Relaxed structures: P4/nmm LaOBr(001) on P-3m1 CaMg2N2(0001)

3 cells of LaOBr(001) on 5 of CaMg2N2(0001), with [110] along [1-100]; the film is strained by +4.1% and +0.2% in the plane and −2.7% along its normal. The learned potential PET-MAD placed the film on the substrate, for up to three pairs of terminations. DFT then relaxed up to 6 Å on each side of the interface, with the rest of the substrate held and the rest of the film rigid, and the same atoms of each slab alone.

The interface (18 Br, 15 Ca, 18 La, 30 Mg, 30 N and 18 O atoms), relaxed in r2SCAN+rVV10:
129
Lattice="0 6.1023 0 -8.8079 -3.0511 0 0 0 53.76" pbc="T T F"
Mg -7.046 -2.032 7.348
Mg -5.285 1.019 7.348
Mg -1.761 1.019 7.348
Mg -3.523 4.07 7.348
Mg 0 4.07 7.348
N -5.284 -1.016 7.939
N -7.046 2.035 7.939
N -3.522 2.035 7.939
N 0.001 2.035 7.939
N -1.761 5.086 7.939
Ca -8.801 -3.047 9.541
Ca -7.04 0.004 9.541
Ca -3.517 0.004 9.541
Ca -5.278 3.055 9.541
Ca -1.755 3.055 9.541
N -7.045 -2.034 11.166
N -8.807 1.017 11.166
N -5.284 1.017 11.166
N -1.761 1.017 11.166
N -3.522 4.068 11.166
Mg -5.284 -1.017 11.712
Mg -7.046 2.034 11.712
Mg -3.522 2.034 11.712
Mg 0.001 2.034 11.712
Mg -1.761 5.085 11.712
Mg -7.046 -2.034 13.401
Mg -5.285 1.017 13.401
Mg -1.762 1.017 13.401
Mg -3.523 4.068 13.401
Mg 0 4.068 13.401
N -5.285 -1.017 13.959
N -7.046 2.034 13.959
N -3.523 2.034 13.959
N 0 2.034 13.959
N -1.762 5.085 13.959
Ca -7.046 0 15.576
Ca -3.523 0 15.576
Ca 0 0 15.576
Ca -5.285 3.051 15.576
Ca -1.762 3.051 15.576
N -7.046 -2.034 17.192
N -5.285 1.017 17.192
N -1.762 1.017 17.192
N -3.523 4.068 17.192
N 0 4.068 17.192
Mg -5.285 -1.017 17.75
Mg -7.046 2.034 17.75
Mg -3.523 2.034 17.75
Mg 0 2.034 17.75
Mg -1.762 5.085 17.75
Mg -7.049 -2.039 19.443
Mg -5.283 1.012 19.443
Mg -1.762 1.023 19.448
Mg -3.519 4.071 19.447
Mg -0.005 4.07 19.447
N -5.286 -1.021 20.001
N -7.046 2.03 20.001
N -3.524 2.035 20.007
N 0 2.035 20.006
N -1.762 5.091 20.011
Ca -7.053 -0.008 21.593
Ca -3.517 0.006 21.624
Ca -0.009 0.004 21.622
Ca -5.279 3.043 21.595
Ca -1.763 3.064 21.643
N -7.047 -2.048 23.177
N -5.287 1.004 23.178
N -1.764 1.039 23.233
N -3.525 4.076 23.205
N -0.002 4.074 23.202
Mg -8.789 -1.01 23.817
Mg -5.296 -1.026 23.762
Mg -7.04 2.025 23.76
Mg -3.545 2.043 23.821
Mg -1.763 5.098 23.844
Br -7.617 -0.671 26.713
Br -4.63 2.377 26.711
Br -1.724 5.379 26.727
La -4.654 -0.686 28.24
La -7.599 2.364 28.24
La -1.724 2.372 28.237
O -6.127 0.841 29.382
O -3.19 0.838 29.386
O -0.256 0.838 29.385
O -6.127 3.891 29.381
O -3.19 3.894 29.397
O -0.256 3.894 29.397
La -7.596 -0.685 30.533
La -4.659 2.366 30.534
La -1.723 5.419 30.544
Br -4.659 -0.684 32.001
Br -7.595 2.367 32.001
Br -1.723 2.367 32.001
Br -7.596 -0.683 33.955
Br -4.66 2.368 33.955
Br -1.724 5.419 33.955
La -4.66 -0.682 35.425
La -7.596 2.369 35.425
La -1.724 2.369 35.425
O -6.129 0.842 36.58
O -3.193 0.844 36.577
O -0.257 0.842 36.58
O -6.13 3.895 36.577
O -3.193 3.893 36.58
O -0.258 3.895 36.577
La -7.596 -0.68 37.731
La -4.66 2.371 37.731
La -1.724 5.422 37.731
Br -4.659 -0.684 39.201
Br -7.595 2.367 39.201
Br -1.723 2.367 39.201
Br -7.596 -0.683 41.155
Br -4.66 2.368 41.155
Br -1.724 5.419 41.155
La -4.659 -0.678 42.618
La -7.595 2.373 42.618
La -1.723 2.373 42.618
O -6.122 0.843 43.775
O -3.188 0.845 43.774
O -0.25 0.843 43.775
O -6.124 3.897 43.774
O -3.186 3.894 43.775
O -0.252 3.897 43.774
La -7.592 -0.681 44.925
La -4.656 2.37 44.925
La -1.72 5.421 44.925
Br -4.657 -0.685 46.487
Br -7.592 2.367 46.487
Br -1.72 2.367 46.487

The strained slab of P4/nmm LaOBr(001) alone (18 Br, 18 La and 18 O atoms), relaxed in r2SCAN+rVV10:
54
Lattice="0 6.1023 0 -8.8079 -3.0511 0 0 0 33.6" pbc="T T F"
Br -7.603 -0.683 6.89
Br -4.667 2.368 6.89
Br -1.732 5.42 6.889
La -4.664 -0.673 8.454
La -7.6 2.377 8.454
La -1.729 2.378 8.452
O -6.131 0.844 9.605
O -3.196 0.846 9.602
O -0.262 0.846 9.604
O -6.133 3.893 9.603
O -3.196 3.898 9.604
O -0.259 3.896 9.602
La -7.602 -0.679 10.759
La -4.664 2.372 10.761
La -1.729 5.425 10.759
Br -4.666 -0.683 12.225
Br -7.602 2.368 12.225
Br -1.73 2.368 12.225
Br -7.602 -0.683 14.179
Br -4.666 2.369 14.179
Br -1.731 5.42 14.179
La -4.667 -0.681 15.649
La -7.603 2.37 15.649
La -1.731 2.37 15.649
O -6.135 0.843 16.803
O -3.2 0.844 16.801
O -0.264 0.843 16.803
O -6.136 3.895 16.801
O -3.199 3.894 16.803
O -0.264 3.895 16.801
La -7.602 -0.68 17.955
La -4.666 2.371 17.955
La -1.73 5.422 17.955
Br -4.666 -0.683 19.425
Br -7.602 2.368 19.425
Br -1.73 2.368 19.425
Br -7.602 -0.683 21.379
Br -4.666 2.369 21.379
Br -1.731 5.42 21.379
La -4.666 -0.678 22.842
La -7.602 2.374 22.842
La -1.73 2.373 22.842
O -6.128 0.843 23.999
O -3.195 0.846 23.997
O -0.256 0.843 23.999
O -6.131 3.897 23.997
O -3.192 3.894 23.999
O -0.259 3.897 23.997
La -7.599 -0.681 25.149
La -4.663 2.37 25.149
La -1.727 5.421 25.149
Br -4.663 -0.684 26.711
Br -7.599 2.367 26.711
Br -1.727 2.367 26.711
